Relaxed structures from a DFT study of CH3NCCH2 adsorbed on Ru/Si-terminated CsCl-type RuSi(110)

They can include metastable forms and reference structures, such as a clean host or a free molecule. Learned potentials proposed many of the starting structures, and made any amorphous part.

A slab (C3H5NRu32Si32), relaxed in rev-vdW-DF2 with the first 32 atoms held:
73
Lattice="10.1525 0 0 -3.3842 9.5719 0 0 0 22.5" pbc="T T F"
Ru 0.846 1.196 6
Si 3.384 1.196 6
Ru 5.922 1.196 6
Si 8.46 1.196 6
Si 0 3.59 6
Ru 2.538 3.59 6
Si 5.076 3.59 6
Ru 7.614 3.59 6
Ru -0.846 5.982 6
Si 1.692 5.982 6
Ru 4.23 5.982 6
Si 6.768 5.982 6
Si -1.692 8.375 6
Ru 0.846 8.375 6
Si 3.384 8.375 6
Ru 5.922 8.375 6
Si 0 0 8.072
Ru 2.538 0 8.072
Si 5.076 0 8.072
Ru 7.614 0 8.072
Ru -0.846 2.393 8.072
Si 1.692 2.393 8.072
Ru 4.23 2.393 8.072
Si 6.768 2.393 8.072
Si -1.692 4.786 8.072
Ru 0.846 4.786 8.072
Si 3.384 4.786 8.072
Ru 5.922 4.786 8.072
Ru -2.538 7.179 8.072
Si 0 7.179 8.072
Ru 2.538 7.179 8.072
Si 5.076 7.179 8.072
Ru 0.87 1.21 10.082
Ru 5.916 1.2 10.082
Ru 7.615 3.6 10.064
Ru -0.819 5.973 10.093
Ru 4.238 6.003 10.069
Ru 0.853 8.376 10.091
Ru 5.93 8.393 10.078
Si 3.399 1.2 10.227
Si 8.446 1.173 10.152
Si -0.001 3.577 10.202
Ru 2.54 3.624 10.172
Si 5.08 3.578 10.184
Si 1.681 5.987 10.214
Si 6.771 5.999 10.157
Si -1.694 8.371 10.166
Si 3.382 8.367 10.168
Ru 9.229 2.333 12.078
Ru 5.949 4.821 12.08
Ru 2.557 7.18 12.132
Ru 7.605 7.194 12.112
Ru -0.867 9.515 12.127
Ru 4.202 9.539 12.117
Ru 4.314 2.392 12.165
Ru 0.725 4.786 12.222
Si 8.428 4.784 12.228
Si 3.433 4.889 12.246
Si 5.05 0.018 12.264
Si 1.545 2.164 12.345
Si 6.752 2.378 12.254
Si 0.003 7.143 12.295
Si 5.097 7.196 12.316
Si 6.715 9.531 12.324
C 1.866 3.446 13.677
N 3.294 3.735 13.665
C 0.954 4.21 14.416
H -0.011 3.782 14.688
H 5.013 4.125 14.797
C 3.946 3.925 14.969
H 1.316 5.009 15.07
H 3.514 4.776 15.52
H 3.843 3.007 15.568

A slab (C3H5NRu32Si32), relaxed in rev-vdW-DF2 with the first 32 atoms held:
73
Lattice="10.1525 0 0 -3.3842 9.5719 0 0 0 22.5" pbc="T T F"
Ru 0.846 1.196 6
Si 3.384 1.196 6
Ru 5.922 1.196 6
Si 8.46 1.196 6
Si 0 3.59 6
Ru 2.538 3.59 6
Si 5.076 3.59 6
Ru 7.614 3.59 6
Ru -0.846 5.982 6
Si 1.692 5.982 6
Ru 4.23 5.982 6
Si 6.768 5.982 6
Si -1.692 8.375 6
Ru 0.846 8.375 6
Si 3.384 8.375 6
Ru 5.922 8.375 6
Si 0 0 8.072
Ru 2.538 0 8.072
Si 5.076 0 8.072
Ru 7.614 0 8.072
Ru -0.846 2.393 8.072
Si 1.692 2.393 8.072
Ru 4.23 2.393 8.072
Si 6.768 2.393 8.072
Si -1.692 4.786 8.072
Ru 0.846 4.786 8.072
Si 3.384 4.786 8.072
Ru 5.922 4.786 8.072
Ru -2.538 7.179 8.072
Si 0 7.179 8.072
Ru 2.538 7.179 8.072
Si 5.076 7.179 8.072
Ru 0.829 1.192 10.082
Ru 5.918 1.182 10.089
Ru 2.521 3.589 10.087
Ru 7.6 3.577 10.086
Ru -0.844 5.953 10.092
Ru 4.217 5.996 10.111
Ru 0.844 8.349 10.119
Ru 5.913 8.374 10.099
Si 3.382 1.207 10.163
Si 8.454 1.192 10.177
Si -0.025 3.558 10.151
Si 5.084 3.597 10.182
Si 1.698 5.985 10.201
Si 6.777 5.987 10.18
Si -1.697 8.378 10.185
Si 3.384 8.37 10.213
Ru 7.614 0.023 12.135
Ru 2.545 0.055 12.115
Ru 4.244 2.401 12.117
Ru 9.294 2.402 12.114
Ru 5.96 4.809 12.133
Ru -2.529 7.183 12.133
Si 5.092 0.019 12.191
Ru 0.896 4.783 12.164
Si 3.449 4.755 12.228
Ru 2.531 7.108 12.197
Si 0.02 0.009 12.258
Si 1.705 2.431 12.29
Si 6.774 2.423 12.261
Si -1.635 4.83 12.273
Si 5.055 7.189 12.294
Si -0.071 7.301 12.441
N 1.014 6.994 13.914
C 0.886 5.581 14.088
H 1.137 8.9 14.797
C 1.134 7.846 15.105
H 0.727 3.891 15.349
C 0.829 4.973 15.287
H 2.073 7.617 15.632
H 0.281 7.676 15.782
H 0.891 5.524 16.229

A slab (C3H5NRu32Si32), relaxed in rev-vdW-DF2 with the first 32 atoms held:
73
Lattice="10.1525 0 0 -3.3842 9.5719 0 0 0 22.5" pbc="T T F"
Ru 0.846 1.196 6
Si 3.384 1.196 6
Ru 5.922 1.196 6
Si 8.46 1.196 6
Si 0 3.59 6
Ru 2.538 3.59 6
Si 5.076 3.59 6
Ru 7.614 3.59 6
Ru -0.846 5.982 6
Si 1.692 5.982 6
Ru 4.23 5.982 6
Si 6.768 5.982 6
Si -1.692 8.375 6
Ru 0.846 8.375 6
Si 3.384 8.375 6
Ru 5.922 8.375 6
Si 0 0 8.072
Ru 2.538 0 8.072
Si 5.076 0 8.072
Ru 7.614 0 8.072
Ru -0.846 2.393 8.072
Si 1.692 2.393 8.072
Ru 4.23 2.393 8.072
Si 6.768 2.393 8.072
Si -1.692 4.786 8.072
Ru 0.846 4.786 8.072
Si 3.384 4.786 8.072
Ru 5.922 4.786 8.072
Ru -2.538 7.179 8.072
Si 0 7.179 8.072
Ru 2.538 7.179 8.072
Si 5.076 7.179 8.072
Ru 5.912 1.166 10.043
Ru 0.87 1.171 10.068
Ru 2.565 3.563 10.079
Ru 4.216 5.993 10.074
Ru 0.818 8.346 10.084
Ru 5.914 8.384 10.095
Si 3.398 1.19 10.168
Si 8.452 1.208 10.173
Si 0.048 3.562 10.155
Si 5.085 3.583 10.17
Ru 7.593 3.591 10.177
Ru -0.9 5.976 10.152
Si 1.709 6.003 10.152
Si 6.746 6.017 10.234
Si -1.694 8.389 10.201
Si 3.38 8.392 10.185
Ru 2.578 0.009 12.13
Ru 7.602 0.088 12.142
Ru -0.76 2.32 12.102
Ru 4.306 2.364 12.111
Ru 0.954 4.812 12.088
Ru 5.747 4.863 12.143
Ru 2.517 7.215 12.128
Si 5.105 0.017 12.244
Si -1.396 4.651 12.206
Si -0.036 7.176 12.237
Ru 7.504 7.246 12.229
Si 4.999 7.28 12.221
Si 1.754 2.417 12.259
Si 3.369 4.795 12.302
Si 6.779 9.537 12.318
Si 6.844 2.549 12.522
C 7.567 5.051 13.591
N 6.718 3.975 13.859
C 7.652 6.326 14.266
H -1.51 6.587 14.652
H 6.844 6.592 14.958
H 5.332 3.012 15.097
C 6.03 3.858 15.151
H 5.46 4.767 15.391
H 6.777 3.671 15.94

A slab (C3H5NRu32Si32), relaxed in rev-vdW-DF2 with the first 32 atoms held:
73
Lattice="10.1525 0 0 -3.3842 9.5719 0 0 0 22.5" pbc="T T F"
Ru 0.846 1.196 6
Si 3.384 1.196 6
Ru 5.922 1.196 6
Si 8.46 1.196 6
Si 0 3.59 6
Ru 2.538 3.59 6
Si 5.076 3.59 6
Ru 7.614 3.59 6
Ru -0.846 5.982 6
Si 1.692 5.982 6
Ru 4.23 5.982 6
Si 6.768 5.982 6
Si -1.692 8.375 6
Ru 0.846 8.375 6
Si 3.384 8.375 6
Ru 5.922 8.375 6
Si 0 0 8.072
Ru 2.538 0 8.072
Si 5.076 0 8.072
Ru 7.614 0 8.072
Ru -0.846 2.393 8.072
Si 1.692 2.393 8.072
Ru 4.23 2.393 8.072
Si 6.768 2.393 8.072
Si -1.692 4.786 8.072
Ru 0.846 4.786 8.072
Si 3.384 4.786 8.072
Ru 5.922 4.786 8.072
Ru -2.538 7.179 8.072
Si 0 7.179 8.072
Ru 2.538 7.179 8.072
Si 5.076 7.179 8.072
Ru 0.862 1.186 10.087
Ru 5.918 1.197 10.074
Si 0.011 3.58 10.146
Ru 2.557 3.581 10.069
Ru 7.62 3.592 10.081
Ru 4.242 5.977 10.083
Si 6.756 5.978 10.145
Ru 5.933 8.357 10.131
Si 3.42 1.232 10.163
Si 8.446 1.202 10.174
Si 5.096 3.618 10.17
Ru -0.883 6.023 10.182
Si 1.732 5.971 10.171
Si -1.694 8.394 10.219
Ru 0.806 8.392 10.16
Si 3.377 8.384 10.168
Ru 7.542 0.013 12.124
Ru -0.835 2.397 12.107
Ru 4.289 2.457 12.106
Ru 0.879 4.71 12.09
Ru 5.997 4.852 12.124
Ru 2.609 7.185 12.125
Ru 2.491 0.149 12.231
Si 10.004 0.067 12.174
Si 8.46 4.709 12.197
Si 1.704 2.425 12.284
Si 6.785 2.411 12.26
Si 3.406 4.81 12.265
Si 0.213 7.015 12.297
Ru -2.56 7.403 12.293
Si 1.629 9.561 12.287
Si 5.118 7.221 12.365
C -1.496 8.382 13.749
N -0.79 7.203 13.819
C -1.373 9.563 14.486
H 1.15 0.624 14.698
H -0.415 5.411 14.842
C -0.695 6.449 15.072
H 2.86 0.087 15.17
H -1.664 6.47 15.59
H 0.085 6.894 15.71

A slab (C3H5NRu32Si32), relaxed in rev-vdW-DF2 with the first 32 atoms held:
73
Lattice="10.1525 0 0 -3.3842 9.5719 0 0 0 22.5" pbc="T T F"
Ru 0.846 1.196 6
Si 3.384 1.196 6
Ru 5.922 1.196 6
Si 8.46 1.196 6
Si 0 3.59 6
Ru 2.538 3.59 6
Si 5.076 3.59 6
Ru 7.614 3.59 6
Ru -0.846 5.982 6
Si 1.692 5.982 6
Ru 4.23 5.982 6
Si 6.768 5.982 6
Si -1.692 8.375 6
Ru 0.846 8.375 6
Si 3.384 8.375 6
Ru 5.922 8.375 6
Si 0 0 8.072
Ru 2.538 0 8.072
Si 5.076 0 8.072
Ru 7.614 0 8.072
Ru -0.846 2.393 8.072
Si 1.692 2.393 8.072
Ru 4.23 2.393 8.072
Si 6.768 2.393 8.072
Si -1.692 4.786 8.072
Ru 0.846 4.786 8.072
Si 3.384 4.786 8.072
Ru 5.922 4.786 8.072
Ru -2.538 7.179 8.072
Si 0 7.179 8.072
Ru 2.538 7.179 8.072
Si 5.076 7.179 8.072
Ru 0.838 1.191 10.078
Ru 5.902 1.204 10.079
Ru 2.536 3.589 10.077
Ru 7.611 3.595 10.085
Ru -0.859 5.995 10.101
Ru 4.26 5.973 10.133
Ru 5.934 8.338 10.147
Ru 0.837 8.382 10.088
Si 3.375 1.196 10.168
Si 8.459 1.207 10.161
Si 0.003 3.588 10.178
Si 5.066 3.566 10.167
Si 1.695 5.984 10.171
Si 6.771 5.961 10.248
Si -1.68 8.376 10.193
Si 3.369 8.382 10.175
Ru 2.526 0.033 12.118
Ru 7.592 0.071 12.108
Ru -0.832 2.383 12.122
Ru 4.19 2.394 12.115
Ru 0.875 4.79 12.12
Ru 2.506 7.176 12.121
Si 10.148 0.004 12.185
Ru 5.991 4.682 12.185
Si -1.619 4.755 12.215
Si 3.396 4.792 12.23
Ru -2.456 7.145 12.226
Si 1.684 2.408 12.268
Si 6.773 2.402 12.293
Si -0.006 7.178 12.305
Si 1.689 9.571 12.255
Si 4.92 7.358 12.4
C 5.991 6.693 13.851
N 5.758 5.384 14.115
C 7.078 7.455 14.38
H 6.913 8.514 14.592
H -2.394 6.968 15.084
H 7.463 4.634 15.157
C 6.365 4.749 15.271
H 5.935 3.746 15.391
H 6.165 5.341 16.18
